Relaxed structures: Cmcm SrSn(001) on I-42m NiSi3P4(101)

2 cells of SrSn(001) on 2 of NiSi3P4(101), with [100] along [010]; the film is strained by +1.7% and −4.3% in the plane and +1.2% along its normal. The learned potential PET-MAD placed the film on the substrate, for up to three pairs of terminations. DFT then relaxed up to 6 Å on each side of the interface, with the rest of the substrate held and the rest of the film rigid, and the same atoms of each slab alone.

The interface (10 Ni, 40 P, 30 Si, 12 Sn and 12 Sr atoms), relaxed in r2SCAN+rVV10:
104
Lattice="5.1548 0 0 0 11.5518 0 0 0 50.4" pbc="T T F"
P 3.672 7.495 7.584
P 1.087 1.619 7.723
Ni 0.874 10.981 8.109
Si 2.486 9.255 8.33
P 1.221 5.129 8.749
P 3.975 10.911 8.824
Si 2.451 0.96 9.311
Si 0.347 3.069 9.265
Si 5.001 6.967 9.257
P 3.533 2.794 10.149
P 1.315 8.519 10.147
Si 2.5 4.741 10.557
Si 0.067 10.345 10.596
P 1.247 0.608 11.205
P 3.848 6.451 11.154
Ni 0.013 2.383 11.577
Ni 2.605 8.078 11.805
P 1.229 4.031 12.317
P 3.809 9.774 12.312
Si 2.577 0.038 12.886
Si 0 5.814 12.886
P 3.91 1.808 13.395
P 1.332 7.584 13.395
Si 2.577 3.501 14.04
Si 0 9.277 14.04
P 3.91 5.194 14.684
P 1.332 10.97 14.684
Si 0 1.188 15.193
Si 2.577 6.964 15.193
P 1.245 2.997 15.78
P 3.823 8.773 15.78
Ni 0 4.651 16.346
Ni 2.577 10.427 16.346
P 3.823 0.529 16.913
P 1.245 6.305 16.913
Si 2.577 2.338 17.5
Si 0 8.114 17.5
P 3.91 4.108 18.008
P 1.332 9.884 18.008
Si 0 0.025 18.653
Si 2.577 5.801 18.653
P 1.332 1.718 19.297
P 3.91 7.494 19.297
Si 0 3.488 19.806
Si 2.577 9.264 19.806
P 1.245 5.297 20.393
P 3.823 11.073 20.393
Ni 2.577 1.175 20.959
Ni 0 6.951 20.959
P 3.823 2.829 21.526
P 1.245 8.605 21.526
Si 2.577 4.638 22.113
Si 0 10.414 22.113
P 1.332 0.633 22.622
P 3.91 6.409 22.622
Si 0 2.325 23.266
Si 2.577 8.101 23.266
P 1.332 4.019 23.91
P 3.91 9.794 23.91
Si 2.577 0.013 24.419
Si 0 5.788 24.419
P 3.81 1.831 25.018
P 1.242 7.597 25.007
Ni 2.548 3.473 25.606
Ni 5.147 9.254 25.558
P 3.848 5.111 26.125
P 1.23 10.906 26.129
Si 5.147 1.164 26.735
Si 2.657 6.951 26.678
P 3.895 8.758 27.219
P 1.289 2.95 27.285
Si 5.089 4.665 27.972
Si 2.419 10.349 27.962
P 3.811 0.556 28.477
P 1.431 6.338 28.466
Si 5.044 7.938 29.048
Si 2.506 2.29 29.128
Ni 3.469 6.178 29.457
P 1.178 9.711 29.734
P 3.876 4.022 29.771
Sr 3.935 10.976 31.187
Sr 1.168 5.213 31.285
Sn 1.238 1.968 31.456
Sn 3.677 7.696 31.482
Sr 3.924 2.58 33.539
Sn 1.446 0.057 33.602
Sr 1.239 8.355 33.576
Sn 3.909 5.841 33.691
Sn 1.375 1.888 35.854
Sr 1.341 5.208 35.903
Sn 3.894 7.694 35.893
Sr 3.958 11.002 35.885
Sn 1.343 0.09 38.181
Sr 3.921 2.55 38.181
Sn 3.92 5.865 38.181
Sr 1.343 8.326 38.181
Sn 1.342 1.85 40.5
Sr 1.348 5.179 40.536
Sn 3.92 7.626 40.5
Sr 3.925 10.955 40.536
Sn 1.345 0.179 42.823
Sn 3.923 5.955 42.823
Sr 3.926 2.512 42.884
Sr 1.349 8.288 42.884

The slab of I-42m NiSi3P4(101) alone (10 Ni, 40 P and 30 Si atoms), relaxed in r2SCAN+rVV10:
80
Lattice="5.1548 0 0 0 11.5518 0 0 0 35.84" pbc="T T F"
P 3.672 7.495 6.854
P 1.087 1.619 6.993
Ni 0.874 10.981 7.379
Si 2.486 9.255 7.6
P 1.221 5.129 8.019
P 3.975 10.911 8.094
Si 0.347 3.069 8.536
Si 5.001 6.967 8.527
Si 2.451 0.96 8.581
P 3.533 2.794 9.419
P 1.315 8.519 9.417
Si 2.5 4.741 9.827
Si 0.067 10.345 9.866
P 3.848 6.451 10.424
P 1.247 0.608 10.476
Ni 0.013 2.383 10.847
Ni 2.605 8.078 11.075
P 1.229 4.031 11.587
P 3.809 9.774 11.582
Si 2.577 0.038 12.157
Si 0 5.814 12.157
P 3.91 1.808 12.666
P 1.332 7.584 12.666
Si 2.577 3.501 13.31
Si 0 9.277 13.31
P 3.91 5.194 13.954
P 1.332 10.97 13.954
Si 0 1.188 14.463
Si 2.577 6.964 14.463
P 1.245 2.997 15.05
P 3.823 8.773 15.05
Ni 0 4.651 15.617
Ni 2.577 10.427 15.617
P 3.823 0.529 16.183
P 1.245 6.305 16.183
Si 2.577 2.338 16.77
Si 0 8.114 16.77
P 3.91 4.108 17.279
P 1.332 9.884 17.279
Si 0 0.025 17.923
Si 2.577 5.801 17.923
P 1.332 1.718 18.567
P 3.91 7.494 18.567
Si 0 3.488 19.076
Si 2.577 9.264 19.076
P 1.245 5.297 19.663
P 3.823 11.073 19.663
Ni 2.577 1.175 20.23
Ni 0 6.951 20.23
P 3.823 2.829 20.796
P 1.245 8.605 20.796
Si 2.577 4.638 21.383
Si 0 10.414 21.383
P 1.332 0.633 21.892
P 3.91 6.409 21.892
Si 0 2.325 22.536
Si 2.577 8.101 22.536
P 1.332 4.019 23.181
P 3.91 9.794 23.181
Si 2.577 0.013 23.689
Si 0 5.788 23.689
P 1.19 7.641 24.236
P 3.799 1.818 24.277
Ni 5.129 9.297 24.86
Ni 2.567 3.471 24.997
P 3.821 5.212 25.342
P 1.269 10.931 25.455
Si 2.609 7.034 25.885
Si 5.065 1.091 26.039
P 0.979 3.036 26.447
P 3.801 8.826 26.541
Si 5.066 4.892 27.201
Si 2.932 2.871 27.367
Si 2.42 10.491 27.375
P 1.382 6.497 27.674
P 3.834 0.778 27.889
Ni 3.489 6.693 28.131
Si 0.063 8.2 28.278
P 3.7 4.489 28.84
P 1.015 10.033 29.015

The strained slab of Cmcm SrSn(001) alone (12 Sn and 12 Sr atoms), relaxed in r2SCAN+rVV10:
24
Lattice="5.1548 0 0 0 11.5518 0 0 0 25.6" pbc="T T F"
Sr 1.355 5.231 6.858
Sr 3.933 11.007 6.858
Sn 1.355 1.777 6.981
Sn 3.932 7.553 6.981
Sn 1.353 0.156 9.335
Sr 3.931 2.59 9.265
Sn 3.931 5.931 9.335
Sr 1.354 8.366 9.265
Sn 1.352 1.911 11.639
Sr 1.353 5.241 11.642
Sn 3.93 7.687 11.639
Sr 3.93 11.017 11.642
Sn 1.351 0.098 13.944
Sr 3.929 2.558 13.945
Sn 3.929 5.874 13.944
Sr 1.352 8.334 13.945
Sn 1.351 1.858 16.264
Sr 1.356 5.188 16.3
Sn 3.928 7.634 16.264
Sr 3.934 10.964 16.3
Sn 1.354 0.187 18.587
Sr 3.935 2.521 18.648
Sn 3.932 5.963 18.587
Sr 1.358 8.297 18.648

The interface (10 Ni, 40 P, 30 Si, 12 Sn and 12 Sr atoms), relaxed in r2SCAN+rVV10:
104
Lattice="5.1548 0 0 0 11.5518 0 0 0 50.4" pbc="T T F"
P 4.007 3.006 7.477
P 1.18 8.99 8.12
Si 3.491 1.061 8.359
Si 5.088 10.73 8.728
Si 3.25 4.284 9.106
P 3.872 6.43 9.104
P 1.369 0.876 9.321
Ni 2.445 8.211 9.63
Ni 4.861 2.52 9.678
P 1.252 4.012 10.288
P 3.741 9.817 10.359
Si 5.124 5.872 10.818
Si 2.506 0.054 11.066
P 1.36 7.601 11.41
P 3.886 1.807 11.517
Si 2.541 3.534 12.093
Si 5.121 9.257 12.072
P 3.938 5.212 12.725
P 1.273 10.946 12.815
Si 0 1.188 13.266
Si 2.577 6.964 13.266
P 1.245 2.997 13.852
P 3.823 8.773 13.852
Ni 0 4.651 14.419
Ni 2.577 10.427 14.419
P 3.823 0.529 14.986
P 1.245 6.305 14.986
Si 2.577 2.338 15.572
Si 0 8.114 15.572
P 3.91 4.108 16.081
P 1.332 9.884 16.081
Si 0 0.025 16.726
Si 2.577 5.801 16.726
P 1.332 1.718 17.37
P 3.91 7.494 17.37
Si 0 3.488 17.879
Si 2.577 9.264 17.879
P 1.245 5.297 18.466
P 3.823 11.073 18.466
Ni 2.577 1.175 19.032
Ni 0 6.951 19.032
P 3.823 2.829 19.599
P 1.245 8.605 19.599
Si 2.577 4.638 20.186
Si 0 10.414 20.186
P 1.332 0.633 20.694
P 3.91 6.409 20.694
Si 0 2.325 21.339
Si 2.577 8.101 21.339
P 1.332 4.019 21.983
P 3.91 9.794 21.983
Si 2.577 0.013 22.492
Si 0 5.788 22.492
P 3.823 1.821 23.079
P 1.245 7.597 23.079
Ni 2.577 3.476 23.645
Ni 0 9.252 23.645
P 3.823 5.13 24.212
P 1.245 10.906 24.212
Si 0 1.163 24.799
Si 2.577 6.939 24.799
P 1.309 2.941 25.296
P 3.883 8.746 25.272
Si 5.092 4.608 25.991
Si 2.557 10.419 26.017
P 3.943 0.555 26.649
P 1.312 6.295 26.575
Si 0.018 8.12 27.008
Si 2.516 2.297 27.116
P 3.703 4.143 27.752
P 1.291 9.84 27.801
Ni 5.107 11.469 28.337
Ni 2.369 5.813 28.438
P 3.893 7.366 28.675
P 1.283 1.612 28.801
Si 5.091 3.248 29.377
Si 2.858 9.259 29.523
Si 0.769 6.936 29.604
P 3.877 11.047 30.142
P 1.208 4.876 30.247
Sr 1.251 0.313 31.395
Sn 3.628 2.771 31.5
Sr 3.697 6.054 31.519
Sn 1.133 8.576 31.541
Sr 1.237 3.582 33.557
Sr 3.828 9.334 33.589
Sn 3.932 1.032 33.758
Sn 1.309 6.822 33.854
Sn 3.883 2.951 35.943
Sr 1.322 0.497 36.001
Sr 3.88 6.26 36.022
Sn 1.292 8.754 35.984
Sn 3.876 1.157 38.273
Sr 1.299 3.617 38.274
Sn 1.298 6.933 38.273
Sr 3.876 9.393 38.274
Sr 1.303 0.471 40.629
Sn 3.875 2.917 40.593
Sr 3.881 6.247 40.629
Sn 1.298 8.693 40.593
Sn 3.879 1.246 42.916
Sn 1.301 7.022 42.916
Sr 1.305 3.58 42.977
Sr 3.882 9.356 42.977

The slab of I-42m NiSi3P4(101) alone (10 Ni, 40 P and 30 Si atoms), relaxed in r2SCAN+rVV10:
80
Lattice="5.1548 0 0 0 11.5518 0 0 0 38.4" pbc="T T F"
P 4.007 3.006 7.644
P 1.18 8.99 8.287
Si 3.491 1.061 8.527
Si 5.088 10.73 8.895
Si 3.25 4.284 9.273
P 3.872 6.43 9.271
P 1.369 0.876 9.488
Ni 4.861 2.52 9.845
Ni 2.445 8.211 9.797
P 1.252 4.012 10.455
P 3.741 9.817 10.526
Si 5.124 5.872 10.986
Si 2.506 0.054 11.233
P 1.36 7.601 11.577
P 3.886 1.807 11.684
Si 5.121 9.257 12.239
Si 2.541 3.534 12.26
P 3.938 5.212 12.892
P 1.273 10.946 12.982
Si 0 1.188 13.433
Si 2.577 6.964 13.433
P 1.245 2.997 14.02
P 3.823 8.773 14.02
Ni 0 4.651 14.586
Ni 2.577 10.427 14.586
P 3.823 0.529 15.153
P 1.245 6.305 15.153
Si 2.577 2.338 15.74
Si 0 8.114 15.74
P 3.91 4.108 16.248
P 1.332 9.884 16.248
Si 0 0.025 16.893
Si 2.577 5.801 16.893
P 1.332 1.718 17.537
P 3.91 7.494 17.537
Si 0 3.488 18.046
Si 2.577 9.264 18.046
P 1.245 5.297 18.633
P 3.823 11.073 18.633
Ni 2.577 1.175 19.2
Ni 0 6.951 19.2
P 3.823 2.829 19.766
P 1.245 8.605 19.766
Si 2.577 4.638 20.353
Si 0 10.414 20.353
P 1.332 0.633 20.862
P 3.91 6.409 20.862
Si 0 2.325 21.506
Si 2.577 8.101 21.506
P 1.332 4.019 22.151
P 3.91 9.794 22.151
Si 2.577 0.013 22.659
Si 0 5.788 22.659
P 3.823 1.821 23.246
P 1.245 7.597 23.246
Ni 2.577 3.476 23.813
Ni 0 9.252 23.813
P 3.823 5.13 24.379
P 1.245 10.906 24.379
Si 0 1.163 24.966
Si 2.577 6.939 24.966
P 3.863 8.736 25.427
P 1.368 2.918 25.515
Si 5.12 4.602 26.142
Si 2.538 10.413 26.163
P 3.926 0.532 26.808
P 1.322 6.312 26.757
Si 5.093 8.085 27.184
Si 2.541 2.259 27.424
P 1.156 9.884 27.87
P 3.849 4.127 27.968
Ni 2.323 5.652 28.61
Ni 4.948 11.457 28.598
P 3.973 7.303 28.962
P 1.301 1.629 29.145
Si 0.722 3.845 29.17
Si 2.553 9.082 29.511
Si 0.95 7.113 29.895
P 3.469 11.053 30.107
P 1.497 5.16 30.778
